Relaxed structures from a DFT study of an O vacancy near the interface of amorphous HfO2 on amorphous InGa3Zn2O8

They can include metastable forms and reference structures, such as a clean host or a free molecule. Learned potentials proposed many of the starting structures, and made any amorphous part.

A reaction's end (Ga30HHf40In10O159Zn20, charge +1), relaxed in r2SCAN:
260
Lattice="11 0 0 0 11 0 0 0 25.96" pbc="T T T"
O 6.164 8.433 0.017
Ga 0.832 4.827 0.225
O 0.606 1.289 0.396
Ga 1.799 9.359 0.516
O 0.562 8.02 0.706
O 4.263 10.937 0.665
O 4.407 5.729 0.823
O 10.226 5.81 0.93
O 3.389 8.404 0.927
Zn 4.763 1.841 0.984
In 9.725 2.416 1.101
H 1.735 5.589 1.423
O 7.734 9.806 1.356
Zn 7.28 0.746 1.712
O 7.218 5.927 1.718
Zn 7.031 7.934 1.74
In 9.822 9.853 1.804
O 1.043 10.328 1.949
Zn 5.663 4.625 2.042
Ga 4.491 9.671 2.038
Ga 1.405 1.311 2.122
O 3.194 1.875 2.246
O 6.069 2.672 2.189
Ga 0.165 6.973 2.263
O 0.587 3.03 2.351
O 9.362 7.786 2.408
O 9.305 0.836 2.478
O 8.761 3.638 2.512
In 3.342 6.708 2.484
Ga 8.881 5.476 2.584
O 5.212 8.011 2.836
O 5.812 10.991 2.954
O 1.582 7.765 3.141
Zn 3.152 3.316 3.473
O 4.278 4.944 3.485
O 10.616 5.67 3.494
O 3.367 9.999 3.496
Zn 7.429 2.809 3.61
Ga 1.477 9.628 3.735
Zn 4.103 0.77 3.767
Ga 0.343 4.047 3.873
O 10.322 9.693 4.038
O 1.204 0.76 4.058
O 8.189 6.074 4.292
In 10.098 0.833 4.502
In 9.064 7.99 4.525
Ga 6.779 10.631 4.471
O 1.994 4.343 4.68
Ga 5.406 7.882 4.692
O 7.09 8.859 4.689
O 8.016 0.984 4.927
O 3.443 7.025 4.857
O 10.348 2.971 5.011
O 3.664 2.043 5.121
O 6.594 3.564 5.12
Ga 3.564 5.234 5.285
Ga 7.208 5.203 5.542
O 1.621 9.368 5.603
O 5.819 6.4 5.692
O 5.823 0.276 5.918
In 1.896 1.228 6.026
Zn 5.046 2.912 6.181
Ga 2.773 8.112 6.177
O 4.606 8.704 6.368
O 9.766 7.905 6.463
O 10.829 0.362 6.562
Zn 0.001 9.355 6.692
Ga 7.447 1.132 6.754
Ga 10.478 3.42 6.785
O 4.093 4.532 6.895
Ga 4.779 10.39 7.13
O 1.094 2.673 7.306
O 7.929 5.219 7.262
O 10.544 5.158 7.309
O 3.066 0.048 7.38
Zn 5.695 7.226 7.413
O 9.094 2.349 7.535
O 6.301 2.33 7.564
Ga 9.135 6.625 7.63
O 2.069 7.428 7.717
O 8.328 10.772 7.737
Ga 9.919 0.675 8.198
O 7.43 7.671 8.203
Zn 0.942 5.891 8.301
O 0.428 9.82 8.65
O 5.831 10.451 8.601
In 7.699 3.624 8.666
Ga 4.214 4.673 8.838
Ga 7.473 9.438 8.846
O 4.574 6.666 8.89
Ga 2.221 10.355 8.897
Zn 1.781 2.672 9.027
Zn 5.476 1.548 9.194
O 3.786 2.864 9.157
O 10.227 6.918 9.214
Ga 2.881 7.405 9.461
O 3.505 9.199 9.539
O 6.027 4.627 9.612
O 2.395 5.474 9.609
O 1.961 0.787 9.968
O 9.922 1.024 10.026
Ga 10.742 8.71 10.014
O 7.198 2.055 10.063
O 8.96 9.354 10.111
In 6.337 6.654 10.205
O 8.874 4.177 10.429
O 6.436 8.845 10.469
O 1.375 7.861 10.601
Ga 9.572 5.882 10.678
Ga 4.88 9.896 10.694
O 4.855 0.715 10.796
O 1.146 3.154 10.763
Ga 8.317 0.941 11.008
Zn 0.5 0.456 11.141
In 3.321 2.002 11.221
O 8.169 6.882 11.171
Ga 1.857 4.811 11.434
Zn 7.225 3.485 11.537
O 3.563 4.036 11.68
O 10.985 5.332 11.691
Ga 7.967 8.82 11.68
O 0.087 9.609 11.846
O 5.082 6.697 11.871
In 10.274 3.152 12.02
O 7.7 10.688 12.2
O 4.516 9.369 12.395
O 8.35 2.114 12.49
Ga 4.748 5.073 12.533
Ga 1.147 8.046 12.496
O 10.976 1.293 12.813
O 2.115 6.326 12.824
O 2.803 0.936 12.927
O 6.253 4.136 12.977
Zn 5.702 8.067 13.201
O 1.29 3.727 13.329
O 10.595 7.417 13.407
O 7.604 8.252 13.371
Zn 10.369 10.412 13.461
Zn 3.458 10.222 13.642
O 9.71 4.198 13.814
Hf 0.246 5.526 13.877
Hf 7.41 0.808 14.083
Hf 1.555 1.942 14.103
O 2.111 8.621 14.062
O 4.3 5.24 14.376
Zn 8.926 7.465 14.534
O 5.72 2.024 14.697
Hf 3.179 6.922 14.713
O 8.918 10.676 14.726
Hf 5.743 4.015 15.043
O 4.918 7.942 14.97
O 0.529 10.795 15.047
O 8.459 2.135 15.334
O 6.123 10.613 15.265
O 1.657 5.668 15.37
O 3.023 2.437 15.497
O 3.299 10.573 15.536
O 7.328 5.062 15.6
O 10.068 5.953 15.619
O 0.387 2.196 15.757
Hf 9.132 4.085 15.813
Hf 9.933 0.844 16.105
Hf 4.598 0.987 16.108
Hf 1.558 9.457 16.148
O 7.944 7.875 16.154
Hf 6.161 8.859 16.422
O 2.696 7.67 16.602
O 10.988 8.107 16.704
O 5.403 3.94 17.029
O 10.949 4.115 17.065
Hf 0.678 6.205 17.083
Hf 1.82 2.986 17.152
O 10.109 10.375 17.497
O 5.945 1.202 17.609
O 5.468 7.181 17.552
O 8.431 4.266 17.732
Hf 9.127 8.484 17.737
Hf 6.837 5.622 17.803
O 9.507 1.823 17.886
O 3.491 1.867 17.888
O 4.933 9.71 17.925
O 7.486 9.691 17.895
O 2.141 10.08 17.895
O 2.179 4.82 18.018
Hf 3.676 8.077 18.432
O 1.04 1.777 18.564
O 8.225 6.84 18.693
Hf 5.269 2.834 18.795
Hf 10.04 3.638 18.904
O 10.738 5.757 18.913
O 1.642 7.503 18.985
Hf 6.385 10.919 19.204
Hf 10.044 0.401 19.255
Hf 2.663 0.487 19.307
O 6.064 4.765 19.427
O 10.119 8.426 19.546
O 3.831 6.461 19.686
O 6.902 2.094 19.804
Hf 1.766 5.608 19.917
O 4.618 0.92 19.991
O 3.241 9.412 20.094
O 8.328 10.797 20.119
O 0.758 10.78 20.176
O 0.719 3.886 20.329
O 8.854 4.518 20.3
O 4.175 3.427 20.43
O 9.846 2.067 20.458
Hf 9.443 6.495 20.452
Hf 0.954 8.761 20.503
O 6.109 9.708 20.907
O 2.359 1.572 21.136
Hf 4.729 5.309 21.169
Hf 7.594 3.242 21.288
O 0.385 6.773 21.271
O 8.036 7.664 21.35
Hf 0.556 2.26 21.511
O 2.643 5.565 21.742
Hf 8.06 9.619 21.798
Hf 4.348 9.018 21.861
O 10.222 9.481 21.909
Hf 4.204 1.985 21.982
O 6.618 4.886 22.002
O 5.265 7.149 22.055
O 2.269 8.406 22.136
O 6.212 2.119 22.523
O 9.108 5.71 22.55
O 4.231 10.937 22.523
O 8.693 2.751 22.929
O 4.217 3.942 22.9
Hf 7.2 6.664 22.972
O 0.491 3.436 23.122
Hf 1.608 6.731 23.059
O 0.405 0.919 23.229
O 7.101 8.721 23.469
O 8.625 10.743 23.494
Hf 10.626 10.144 23.715
Hf 9.685 4.293 23.832
O 0.292 8.189 23.902
O 3.168 1.703 24.03
O 4.205 8.889 24.022
Hf 7.088 2.172 24.41
O 3.066 6.304 24.413
O 0.28 5.754 24.499
O 5.751 5.916 24.546
Hf 3.925 10.841 24.547
O 6.066 0.28 24.712
Hf 1.266 2.135 24.675
Hf 4.106 4.425 24.774
O 8.36 6.743 24.794
O 1.907 10.315 24.937
O 8.032 3.926 25.03
Hf 7.473 9.89 25.132
Hf 10.178 7.338 25.328
O 5.415 2.973 25.406
Hf 4.561 7.42 25.353
O 10.662 3.46 25.528
O 2.296 3.794 25.499
O 9.604 9.424 25.497
Zn 7.245 5.469 25.816
O 8.155 1.257 25.951

A reaction's end (Ga30HHf40In10O159Zn20, charge +1), relaxed in r2SCAN:
260
Lattice="11 0 0 0 11 0 0 0 25.96" pbc="T T T"
O 8.17 1.157 0.007
O 5.692 8.782 0.343
O 0.594 1.216 0.353
Ga 0.594 5.128 0.393
Ga 1.634 9.301 0.407
O 4.083 0.026 0.617
H 2.458 3.841 0.631
O 9.634 5.798 0.553
O 0.305 7.999 0.638
O 4.272 5.74 0.842
O 3.171 8.342 0.882
Zn 4.723 1.853 0.974
In 9.704 2.363 1.107
O 7.821 9.595 1.298
Zn 7.386 0.503 1.685
O 7.096 5.954 1.74
Zn 6.918 7.897 1.699
Ga 4.517 9.605 1.82
In 9.865 9.691 1.798
O 1.017 10.251 1.918
Zn 5.553 4.717 2.041
Ga 1.383 1.197 2.1
O 3.116 1.863 2.248
Ga 0.212 6.902 2.213
O 5.775 2.81 2.267
O 9.29 0.713 2.441
O 0.447 2.795 2.419
O 8.638 3.625 2.418
Ga 8.802 5.49 2.545
O 9.418 7.626 2.49
In 3.294 6.723 2.552
O 5.117 7.926 2.864
O 5.872 10.972 2.855
O 1.543 7.74 3.151
O 10.602 5.486 3.261
O 3.407 9.953 3.354
Zn 7.271 2.854 3.492
Zn 3.209 3.257 3.513
O 4.187 4.959 3.528
Zn 4.098 0.715 3.67
Ga 1.529 9.609 3.72
Ga 0.312 3.928 3.849
O 1.213 0.636 4.061
O 10.293 9.637 4.052
O 8.242 5.989 4.33
Ga 6.763 10.6 4.435
In 10.081 0.777 4.461
In 9.032 7.953 4.54
O 7.055 8.819 4.642
O 1.935 4.235 4.698
Ga 5.376 7.842 4.694
O 8.017 0.909 4.926
O 3.365 6.97 4.93
O 10.309 2.907 5.019
O 3.678 1.958 5.097
O 6.596 3.506 5.13
Ga 3.458 5.18 5.319
Ga 7.197 5.152 5.545
O 1.644 9.35 5.598
O 5.827 6.374 5.692
O 5.815 0.229 5.895
In 1.89 1.171 6.009
Zn 5.035 2.863 6.165
Ga 2.755 8.086 6.232
O 4.594 8.668 6.376
O 9.755 7.868 6.475
O 10.813 0.326 6.554
Zn 10.984 9.336 6.644
Ga 7.446 1.097 6.726
Ga 10.476 3.369 6.782
O 4.067 4.478 6.902
Ga 4.774 10.363 7.117
O 1.095 2.622 7.298
O 10.54 5.108 7.321
O 7.912 5.187 7.274
O 3.064 0.021 7.387
Zn 5.689 7.19 7.409
O 9.087 2.311 7.543
O 6.292 2.281 7.56
Ga 9.133 6.579 7.633
O 8.309 10.74 7.748
O 2.036 7.406 7.76
Ga 9.911 0.631 8.193
O 7.416 7.635 8.229
Zn 0.925 5.851 8.329
O 0.413 9.799 8.643
O 5.806 10.41 8.608
In 7.698 3.584 8.658
Ga 4.215 4.646 8.843
O 4.566 6.631 8.892
Ga 7.465 9.412 8.851
Ga 2.207 10.328 8.893
Zn 1.772 2.642 9.022
Zn 5.472 1.514 9.191
O 3.78 2.845 9.175
O 10.22 6.885 9.219
Ga 2.87 7.374 9.486
O 3.486 9.167 9.545
O 6.034 4.598 9.629
O 2.386 5.455 9.639
O 1.959 0.76 9.97
O 9.911 0.998 10.023
Ga 10.738 8.687 10.007
O 7.188 2.037 10.073
O 8.963 9.323 10.118
In 6.343 6.638 10.197
O 8.874 4.159 10.435
O 6.44 8.836 10.485
O 1.353 7.847 10.623
Ga 9.566 5.867 10.689
Ga 4.871 9.878 10.671
O 4.854 0.697 10.804
O 1.141 3.133 10.76
Ga 8.32 0.94 11.019
Zn 0.488 0.45 11.133
In 3.315 1.987 11.216
O 8.164 6.864 11.195
Zn 7.201 3.49 11.511
Ga 1.854 4.778 11.452
O 3.565 4.015 11.711
O 10.979 5.318 11.71
Ga 7.971 8.815 11.688
O 5.075 6.681 11.86
O 0.086 9.611 11.879
In 10.255 3.167 12.038
O 7.738 10.685 12.225
O 4.483 9.343 12.37
O 8.33 2.128 12.502
Ga 4.749 5.065 12.546
Ga 1.136 8.052 12.513
O 10.956 1.304 12.8
O 2.121 6.332 12.848
O 2.786 0.943 12.931
O 6.287 4.168 12.984
Zn 5.688 8.059 13.173
O 1.291 3.725 13.317
O 10.591 7.397 13.422
O 7.587 8.253 13.378
Zn 10.37 10.449 13.472
Zn 3.47 10.239 13.617
O 9.714 4.21 13.866
Hf 0.264 5.517 13.895
Hf 7.423 0.843 14.094
Hf 1.526 1.932 14.11
O 2.098 8.633 14.084
O 4.346 5.251 14.403
Zn 8.922 7.444 14.505
O 5.715 2.063 14.724
Hf 3.191 6.924 14.716
O 8.946 10.724 14.754
Hf 5.831 4.053 15.041
O 4.926 7.958 14.96
O 0.583 10.918 15.064
O 6.13 10.647 15.237
O 8.429 2.173 15.373
O 1.695 5.642 15.383
O 2.972 2.395 15.522
O 3.339 10.571 15.513
O 7.412 5.085 15.64
O 0.288 2.356 15.707
O 10.13 5.95 15.666
Hf 9.221 4.079 15.888
Hf 9.944 0.919 16.12
Hf 4.607 1.004 16.122
O 7.969 7.904 16.125
Hf 1.596 9.508 16.124
Hf 6.179 8.897 16.379
O 2.696 7.676 16.606
O 0.021 8.162 16.661
O 5.462 4.042 17.047
Hf 0.743 6.263 17.078
Hf 1.831 3.031 17.162
O 10.994 4.147 17.174
O 10.179 10.445 17.493
O 5.996 1.279 17.591
O 5.495 7.25 17.555
Hf 9.169 8.585 17.649
O 8.475 4.364 17.826
Hf 6.838 5.673 17.779
O 7.534 9.785 17.802
O 3.546 1.933 17.901
O 9.537 1.898 17.914
O 4.966 9.792 17.862
O 2.237 10.075 17.88
O 2.237 4.87 18.027
Hf 3.694 8.156 18.43
O 1.088 1.738 18.497
O 8.229 6.966 18.66
Hf 5.332 2.89 18.798
O 10.779 5.827 18.896
Hf 10.053 3.711 18.988
O 1.666 7.566 19.002
Hf 6.436 10.964 19.154
Hf 2.725 0.512 19.29
Hf 10.111 0.458 19.266
O 6.125 4.846 19.46
O 10.139 8.521 19.488
O 3.866 6.527 19.693
O 6.973 2.209 19.813
Hf 1.804 5.668 19.913
O 4.694 0.956 19.983
O 3.301 9.464 20.099
O 0.836 10.809 20.145
O 8.36 10.848 20.087
O 0.787 3.917 20.294
Hf 9.466 6.671 20.276
O 4.247 3.452 20.441
O 9.933 2.114 20.48
O 8.997 4.672 20.538
Hf 0.994 8.817 20.542
O 6.152 9.645 20.748
O 2.41 1.605 21.111
Hf 4.765 5.341 21.154
O 0.357 6.797 21.278
Hf 7.596 3.352 21.351
Hf 0.632 2.334 21.546
O 8.208 7.633 21.558
O 2.662 5.572 21.729
Hf 8.071 9.653 21.746
O 10.272 9.571 21.846
Hf 4.422 9.039 21.862
Hf 4.259 1.981 21.977
O 6.676 5.007 22.077
O 5.222 7.139 22.1
O 2.305 8.405 22.111
O 6.27 2.153 22.528
O 4.355 10.94 22.506
O 8.739 2.849 22.948
O 4.275 3.959 22.9
Hf 1.605 6.726 23.063
Hf 7.062 6.848 23.123
O 0.396 0.983 23.221
O 0.603 3.479 23.18
O 6.764 8.922 23.269
O 8.594 10.695 23.449
O 8.956 5.996 23.565
Hf 10.689 10.16 23.699
O 0.259 8.184 23.826
O 3.169 1.659 23.937
Hf 9.766 4.238 24.028
O 4.114 8.862 24.026
Hf 7.122 2.099 24.442
O 3.096 6.243 24.387
O 0.333 5.781 24.509
Hf 3.944 10.827 24.534
Hf 1.301 2.093 24.695
O 5.817 5.976 24.696
O 6.061 0.248 24.752
Hf 4.287 4.46 24.753
O 1.812 10.289 24.841
Hf 9.924 7.34 25.111
O 7.88 7.625 25.093
Hf 7.502 9.77 25.082
O 8.116 3.79 25.203
O 5.498 2.95 25.36
Hf 4.426 7.44 25.418
O 9.659 9.534 25.41
O 10.828 3.473 25.623
O 2.669 3.495 25.709
Zn 7.515 5.488 25.86

A reaction's end (Ga30HHf40In10O159Zn20, charge +1), relaxed in HSE06:
260
Lattice="11 0 0 0 11 0 0 0 25.96" pbc="T T T"
O 8.155 1.347 0.035
O 6.096 8.489 0.039
Ga 0.844 4.854 0.157
O 0.607 1.304 0.405
Ga 1.783 9.419 0.524
O 4.297 10.959 0.67
O 4.376 5.779 0.824
O 0.385 8.227 0.785
O 10.283 5.873 0.876
O 3.345 8.428 0.915
Zn 4.79 1.862 1.008
In 9.751 2.425 1.123
O 7.831 9.723 1.307
H 1.738 5.632 1.36
Zn 7.387 0.617 1.695
O 7.218 5.944 1.719
Zn 7.018 7.931 1.727
In 9.885 9.785 1.82
Zn 5.615 4.709 2.037
Ga 4.493 9.679 2.018
O 1.102 10.38 1.989
Ga 1.412 1.316 2.136
O 3.188 1.877 2.259
O 5.936 2.797 2.252
Ga 0.151 6.966 2.262
O 0.565 2.993 2.381
O 9.342 0.793 2.465
O 8.747 3.668 2.487
In 3.332 6.741 2.487
O 9.336 7.707 2.484
Ga 8.862 5.511 2.639
O 5.192 8.022 2.836
O 5.878 0.008 2.921
O 1.584 7.77 3.103
Zn 3.188 3.322 3.483
O 4.228 4.999 3.493
O 10.63 5.631 3.46
O 3.408 10.008 3.505
Zn 7.364 2.887 3.552
Ga 1.512 9.64 3.747
Zn 4.127 0.788 3.751
Ga 0.34 4.021 3.886
O 10.323 9.674 4.018
O 1.211 0.753 4.106
O 8.215 6.06 4.354
In 10.105 0.814 4.501
Ga 6.788 10.635 4.472
In 9.044 8.001 4.559
O 1.984 4.313 4.697
Ga 5.389 7.886 4.694
O 7.074 8.861 4.673
O 8.041 0.945 4.949
O 3.426 7.036 4.879
O 10.352 2.952 5.025
O 3.676 2.045 5.128
O 6.618 3.564 5.144
Ga 3.516 5.245 5.29
Ga 7.2 5.206 5.582
O 1.609 9.339 5.598
O 5.824 6.418 5.696
O 5.817 0.28 5.902
In 1.899 1.263 6.034
Zn 5.051 2.933 6.185
Ga 2.774 8.12 6.198
O 4.6 8.715 6.367
O 9.754 7.916 6.48
O 10.815 0.358 6.581
Ga 7.439 1.137 6.745
Zn 0.007 9.361 6.711
Ga 10.47 3.423 6.79
O 4.085 4.55 6.89
Ga 4.774 10.403 7.116
O 1.078 2.667 7.322
O 7.925 5.223 7.295
O 10.541 5.161 7.304
O 3.054 0.045 7.367
Zn 5.686 7.239 7.419
O 9.084 2.369 7.549
O 6.302 2.326 7.57
Ga 9.131 6.628 7.642
O 2.074 7.423 7.726
O 8.305 10.79 7.752
Ga 9.89 0.699 8.188
O 7.423 7.681 8.199
Zn 0.931 5.902 8.305
O 5.817 10.445 8.589
In 7.686 3.625 8.684
O 0.453 9.794 8.663
Ga 4.209 4.682 8.834
Ga 7.465 9.439 8.842
O 4.567 6.675 8.901
Ga 2.225 10.364 8.897
Zn 1.786 2.672 9.039
Zn 5.481 1.549 9.201
O 3.783 2.877 9.166
O 10.218 6.906 9.226
Ga 2.873 7.406 9.467
O 6.017 4.644 9.594
O 2.393 5.47 9.612
O 3.489 9.201 9.552
O 1.964 0.791 9.972
O 9.909 1.007 10.016
Ga 10.744 8.703 10.017
O 7.19 2.07 10.084
O 8.959 9.34 10.104
In 6.324 6.654 10.21
O 8.867 4.175 10.442
O 6.429 8.847 10.46
O 1.37 7.84 10.61
Ga 9.562 5.875 10.689
Ga 4.873 9.892 10.691
O 4.841 0.708 10.787
O 1.125 3.159 10.768
Ga 8.318 0.954 11.009
Zn 0.487 0.45 11.125
In 3.325 1.998 11.22
O 8.155 6.88 11.152
Ga 1.849 4.808 11.427
Zn 7.258 3.493 11.571
O 3.544 4.019 11.697
O 10.975 5.328 11.702
Ga 7.959 8.828 11.66
O 0.089 9.595 11.839
O 5.09 6.668 11.88
In 10.293 3.15 12.047
O 7.698 10.698 12.191
O 4.518 9.362 12.387
O 8.378 2.11 12.496
Ga 4.738 5.051 12.541
Ga 1.141 8.029 12.497
O -0.001 1.286 12.811
O 2.108 6.311 12.827
O 2.821 0.945 12.927
O 6.234 4.111 12.992
Zn 5.704 8.059 13.191
O 1.277 3.715 13.344
O 7.606 8.257 13.345
O 10.598 7.405 13.414
Zn 10.389 10.417 13.457
Zn 3.45 10.214 13.628
O 9.708 4.194 13.824
Hf 0.249 5.517 13.883
Hf 7.417 0.798 14.086
Hf 1.569 1.933 14.107
O 2.111 8.607 14.054
O 4.298 5.228 14.381
Zn 8.924 7.476 14.514
O 5.731 2.013 14.718
Hf 3.181 6.912 14.71
O 8.927 10.675 14.717
O 4.925 7.923 14.962
Hf 5.733 4.001 15.058
O 0.531 10.778 15.055
O 8.476 2.121 15.336
O 6.128 10.604 15.261
O 1.659 5.672 15.372
O 3.034 2.428 15.503
O 3.293 10.568 15.525
O 7.322 5.037 15.617
O 10.077 5.93 15.627
O 0.41 2.173 15.764
Hf 9.131 4.075 15.821
Hf 9.943 0.831 16.102
Hf 4.602 0.963 16.112
O 7.957 7.873 16.141
Hf 1.569 9.438 16.147
Hf 6.165 8.84 16.414
O 2.713 7.669 16.594
O 10.996 8.09 16.709
O 5.405 3.943 17.047
O 10.95 4.092 17.07
Hf 0.67 6.18 17.082
Hf 1.825 2.963 17.157
O 10.095 10.361 17.494
O 5.951 1.197 17.607
O 5.486 7.173 17.555
O 8.438 4.256 17.742
Hf 9.127 8.469 17.73
Hf 6.838 5.597 17.813
O 3.497 1.847 17.884
O 9.527 1.816 17.881
O 4.932 9.704 17.895
O 7.479 9.664 17.886
O 2.144 10.058 17.895
O 2.171 4.805 18.01
Hf 3.684 8.064 18.426
O 1.055 1.745 18.564
O 8.233 6.823 18.688
Hf 5.271 2.814 18.801
Hf 10.047 3.627 18.913
O 10.745 5.736 18.921
O 1.653 7.483 18.978
Hf 10.059 0.396 19.245
Hf 6.386 10.904 19.183
Hf 2.671 0.466 19.304
O 6.085 4.732 19.445
O 10.122 8.397 19.536
O 3.833 6.431 19.664
O 6.901 2.079 19.812
Hf 1.769 5.593 19.908
O 4.625 0.911 19.979
O 3.264 9.398 20.078
O 8.335 10.78 20.089
O 0.764 10.757 20.173
O 0.734 3.865 20.322
O 8.875 4.506 20.327
O 9.875 2.048 20.448
O 4.181 3.414 20.432
Hf 9.442 6.489 20.449
Hf 0.954 8.742 20.482
O 6.109 9.695 20.873
O 2.374 1.544 21.132
Hf 4.723 5.302 21.163
Hf 7.565 3.253 21.287
O 0.388 6.764 21.267
O 8.029 7.645 21.346
Hf 0.577 2.241 21.504
O 2.647 5.566 21.73
Hf 8.045 9.607 21.758
Hf 4.356 9.018 21.859
O 10.211 9.44 21.888
Hf 4.211 1.976 21.982
O 6.606 4.897 22.008
O 5.251 7.143 22.042
O 2.276 8.405 22.101
O 6.21 2.139 22.535
O 4.27 10.936 22.526
O 9.094 5.727 22.592
O 8.687 2.747 22.909
O 4.212 3.942 22.891
Hf 1.62 6.745 23.04
Hf 7.184 6.666 22.971
O 0.513 3.411 23.117
O 0.4 0.916 23.227
O 7.03 8.73 23.413
O 8.598 10.732 23.432
Hf 10.604 10.14 23.67
Hf 9.708 4.262 23.799
O 0.365 8.222 23.931
O 3.185 1.698 24.015
O 4.175 8.894 24.015
Hf 7.093 2.191 24.421
O 3.061 6.299 24.405
O 0.273 5.771 24.452
O 5.747 5.939 24.561
Hf 3.96 10.849 24.551
O 6.11 0.283 24.724
Hf 1.281 2.112 24.68
Hf 4.111 4.43 24.755
O 8.321 6.883 24.816
O 8.04 3.976 24.977
O 1.947 10.382 24.966
Hf 7.475 9.828 25.072
Hf 10.179 7.362 25.3
O 5.423 2.989 25.398
Hf 4.533 7.429 25.354
O 9.574 9.437 25.384
O 10.668 3.471 25.523
O 2.303 3.792 25.475
Zn 7.289 5.506 25.807
